Relaxed point defects in CH2BO (C2/c)

Each is one defect in a periodic cell, named by the atoms that it adds and removes. Nearby atoms may have rearranged, and its site needn't be the most stable one. Unless it was free, the lattice is the bulk crystal's, which may come from another functional.

One B vacancy (B19C20H40O20, net moment 1 μB), relaxed in r2SCAN+rVV10:
99
Lattice="2.059 0 -9.9815 -10.4788 0 -0.4065 15.7182 10.8191 0.6097" pbc="T T T"
B -3.919 1.892 -10.099
H 0.376 4.946 -9.951
H 0.893 0.723 -9.898
H 3.323 1.683 -9.899
B 1.218 4.083 -9.929
B 6.395 6.214 -9.753
H 5.575 7.097 -9.806
H 5.772 2.808 -9.702
H 10.731 9.367 -9.59
B 11.523 8.456 -9.541
H -6.726 0.11 -9.364
B 16.676 10.355 -9.323
H -4.108 1.094 -9.215
C -2.051 3.228 -9.02
H 1.102 3.297 -9.02
C 3.429 1.17 -8.922
C 3.069 5.385 -8.818
H 6.23 5.455 -8.828
H 6.252 9.642 -8.781
C 8.303 7.473 -8.646
H 11.334 7.688 -8.63
C 13.487 9.657 -8.419
O -2.017 3.817 -8.051
O 3.209 1.734 -7.883
O 3.114 5.874 -7.795
O 8.386 7.969 -7.627
O 13.609 10.144 -7.401
O -0.045 1.567 -7.293
O -0.014 5.892 -7.138
O 5.163 3.777 -7.01
O 5.153 7.993 -6.97
O 10.403 10.198 -6.743
C 0.028 1.031 -6.296
H -3.207 1.071 -6.278
C 0.042 5.353 -6.14
H 2.064 3.228 -5.96
C 5.217 3.2 -6.035
C 5.243 7.491 -5.955
H 2.037 7.584 -5.993
H 7.282 5.415 -5.822
H 7.264 9.611 -5.761
C 10.471 9.677 -5.737
H -7.778 0.535 -5.608
B -3.367 1.868 -5.388
H -2.561 2.766 -5.39
H -5.891 1.534 -5.192
B -5.08 2.426 -5.174
B 0.176 0.282 -5.01
B 1.889 3.985 -5.036
H 2.723 4.855 -4.96
H -0.642 3.716 -4.918
B 0.19 4.59 -4.863
B 7.137 6.171 -4.894
B 7.11 10.479 -4.941
H 7.964 7.049 -4.847
H 4.614 5.891 -4.655
B 5.443 6.77 -4.662
B 12.358 8.355 -4.673
H 13.176 9.243 -4.644
H 9.838 8.043 -4.476
B 10.655 8.932 -4.454
H 15.056 10.233 -4.438
H -0.007 1.079 -4.123
C -3.174 1.155 -4.089
H 0.02 5.364 -3.953
H 5.242 3.207 -3.861
C 2.025 3.181 -3.786
C 2.075 7.593 -3.81
H 5.315 7.568 -3.767
C 7.318 5.38 -3.641
C 7.261 9.88 -3.583
H 10.502 9.71 -3.546
O -3.1 0.655 -3.072
O 2.067 2.595 -2.813
O 2.163 7.05 -2.816
O 7.396 4.815 -2.659
O 7.312 9.485 -2.518
O -6.227 0.694 -2.442
O -1.005 2.707 -2.179
O 4.089 9.266 -2.126
O 4.119 4.813 -1.985
O 9.245 7.114 -1.811
C -6.152 1.191 -1.424
H -4.062 3.175 -1.214
C -0.98 3.297 -1.207
C 4.116 9.734 -1.08
C 4.173 5.407 -1.019
H 0.964 5.543 -1.017
H 6.201 7.591 -0.851
C 9.298 7.678 -0.828
H 11.401 9.755 -0.626
B -4.253 2.423 -0.291
H -3.454 1.521 -0.219
H 1.695 3.846 -0.197
B 0.85 4.706 -0.158
H 1.489 8.034 -0.148
H 6.854 5.883 0.008
B 6.045 6.779 0.027
B 11.195 8.963 0.259
